Orthorhombic Cs2Cu2SnTe4 from first principles

Cs2Cu2SnTe4 was built from Cs2Cu2ZrTe4 (C222; itself a constructed crystal) by rearranging the Cu and Zr atoms into a pattern of space group C222, then replacing Zr by Sn.

Method
Structure relaxed by HSE06 in the program VASP. Also run on that structure: rSCAN (VASP) and the hybrid B1WC (VASP). Relaxed separately: r2SCAN (VASP).

Computing times, on virtual CPUs of a shared Intel Xeon server
Method | k-points | One run
HSE06 (VASP) | 2×2×2 | 3.4 min on 8 CPUs
r2SCAN (VASP) | 5×5×5 | 3.6 min on 12 CPUs
rSCAN (VASP) | 5×5×5 | 8.1 min on 4 CPUs
B1WC (VASP) | 3×3×3 | 4.8 min on 12 CPUs
One run is the wall time to compute the 9-atom cell from scratch, at fixed geometry with those k-points, plus any analysis of its bands, orbitals and charges, which differs between methods. Semilocal runs correct the energies, forces and stresses of HSE06 (VASP) for a coarse k-mesh, and a single run's time leaves them out.

Spin-orbit coupling is left out of the properties listed below, though the crystal holds Te. Optical values are for the mean permittivity over polarisations, from direct transitions, broadened by 0.1 eV or more, and lack excitons, local fields and phonons. They have a k-mesh of their own (8×8×8), which can leave them a few per cent off. For B1WC they come from the transitions of r2SCAN, all moved by the difference between the direct gaps, which can jump by a few tenths of an eV where that gap changes its k-point or its bands. For HSE06 they come from its own bands, often on a coarser mesh. The onset of absorption is not the band gap. In tests on known crystals, it was typically 23% too low in PBEsol and 8% too low in r2SCAN, but 9% too high with the hybrid HSE06. In tests on transparent crystals, the index at 589 nm was typically 11% too high in PBEsol and 6% too high in r2SCAN, and 3 or 4% off with the hybrid HSE06. In tests on known crystals, the index and extinction at 193 nm were typically 0.1 off, and at times 0.6. A method whose gap is too narrow can find absorption in a crystal that is really transparent at that wavelength. B1WC is a global hybrid on the Wu-Cohen GGA, made for ferroelectric oxides. The HSE06 k-mesh is coarse, which can put its gap about 0.1 eV off. A review of the runs doubts the onset of strong absorption (10 per μm) from B1WC (VASP), as the result may have an error that comes from the set-up or the analysis.

Structure
Orthorhombic, C222 (No. 21), with a = 6.080 Å, b = 15.823 Å, c = 6.523 Å
Cu 2a (0, 0, 0), 2b (0, 1/2, 0)
Sn 2c (0, 1/2, 1/2)
Te 8l (0.252, 0.5996, 0.242)
Cs 4k (1/4, 1/4, 0.255)

Sn has 4 Te at 2.77 Å.

Properties
Property | Method and value
Band gap (eV) | HSE06 gives 0.85, r2SCAN gives 0.18, rSCAN gives 0.28, B1WC gives 0.87
Formation energy (eV/atom) | HSE06 gives −0.606, r2SCAN gives −0.584
Volume per atom (Å³) | HSE06 gives 34.86, r2SCAN gives 34.59
Onset of strong absorption (10 per μm), in eV | HSE06 gives 2.55, r2SCAN gives 1.76, B1WC gives 1.37
Reflectance at 589 nm (%) | HSE06 gives 21.3, r2SCAN gives 23.8, B1WC gives 23.2
Refractive index at 589 nm | HSE06 gives 2.67, r2SCAN gives 2.75, B1WC gives 2.74
Extinction coefficient at 193 nm | HSE06 gives 1.86, r2SCAN gives 2.05, B1WC gives 1.86

In HSE06 the valence edge is mainly Te p and Cu d; the conduction edge is mainly Te p and Sn s.